Relaxed point defects in Ca3Pd6Sn5 (Pmmn)

Each is one defect in a periodic cell, named by the atoms that it adds and removes. Nearby atoms may have rearranged, and its site needn't be the most stable one. Unless it was free, the lattice is the bulk crystal's, which may come from another functional.

One Ca vacancy (Ca17Pd36Sn30), relaxed in r2SCAN:
83
Lattice="0 0 -9.7302 0 -13.3385 0 -13.5636 -26.6771 0" pbc="T T T"
Pd -5.651 -18.346 -9.463
Pd -10.142 -31.662 -9.43
Pd -10.175 -28.368 -9.409
Pd -5.651 -14.988 -9.433
Pd -1.128 -15.029 -9.409
Pd -1.161 -4.985 -9.43
Pd -12.433 -30.027 -8.942
Pd -7.909 -16.671 -8.937
Pd -3.394 -16.671 -8.937
Sn -10.19 -25.618 -8.828
Sn -5.651 -21.075 -8.828
Sn -10.257 -21.006 -8.791
Sn -5.651 -12.26 -8.806
Sn -1.113 -12.28 -8.828
Sn -1.046 -7.667 -8.791
Ca -7.946 -23.336 -7.488
Ca -3.357 -9.998 -7.488
Ca -12.433 -36.668 -7.43
Sn -10.213 -30.059 -7.291
Ca -12.433 -27.444 -7.257
Ca -7.921 -27.422 -7.276
Ca -7.918 -19.267 -7.273
Ca -3.385 -19.267 -7.273
Sn -5.651 -16.686 -7.335
Ca -3.382 -14.083 -7.276
Sn -1.09 -3.382 -7.291
Pd -10.172 -25.592 -6.159
Pd -10.136 -21.171 -6.153
Pd -5.651 -21.1 -6.158
Pd -1.131 -12.254 -6.159
Pd -1.167 -7.832 -6.153
Pd -5.651 -12.237 -6.14
Pd -7.872 -16.653 -5.453
Pd -3.431 -16.653 -5.453
Pd -12.433 -30.032 -5.361
Sn -10.318 -31.962 -5.06
Sn -0.985 -5.285 -5.06
Sn -10.171 -28.167 -4.979
Sn -5.651 -18.525 -4.977
Sn -5.651 -14.804 -4.986
Sn -1.132 -14.829 -4.979
Sn -12.433 -34.708 -4.816
Sn -12.433 -25.231 -4.757
Sn -7.915 -25.175 -4.75
Sn -7.898 -21.522 -4.748
Sn -3.388 -11.837 -4.75
Sn -3.405 -8.183 -4.748
Pd -10.162 -23.366 -4.297
Pd -5.651 -23.34 -4.273
Pd -1.141 -10.028 -4.297
Pd -7.982 -18.92 -3.655
Pd -3.321 -18.92 -3.655
Pd -12.433 -27.796 -3.556
Pd -7.916 -27.772 -3.584
Pd -3.387 -14.434 -3.584
Pd -12.433 -32.24 -3.435
Sn -12.433 -36.683 -2.485
Ca -10.174 -25.938 -2.455
Ca -10.184 -20.764 -2.451
Ca -5.651 -20.728 -2.462
Ca -1.129 -12.599 -2.455
Ca -1.119 -7.425 -2.451
Sn -7.902 -23.333 -2.369
Ca -5.651 -12.602 -2.447
Sn -3.401 -9.994 -2.369
Ca -10.23 -30.056 -2.312
Ca -5.651 -16.659 -2.307
Ca -1.073 -3.379 -2.312
Sn -7.912 -18.896 -0.96
Sn -3.391 -18.896 -0.96
Sn -12.433 -27.761 -0.883
Sn -7.924 -27.784 -0.917
Sn -3.379 -14.446 -0.917
Pd -10.157 -23.345 -0.759
Pd -1.146 -10.006 -0.759
Sn -12.433 -32.354 -0.746
Pd -5.651 -23.327 -0.722
Pd -12.433 -35.103 -0.323
Pd -7.913 -25.056 -0.303
Pd -12.433 -24.99 -0.325
Pd -7.951 -21.601 -0.295
Pd -3.39 -11.717 -0.303
Pd -3.352 -8.262 -0.295
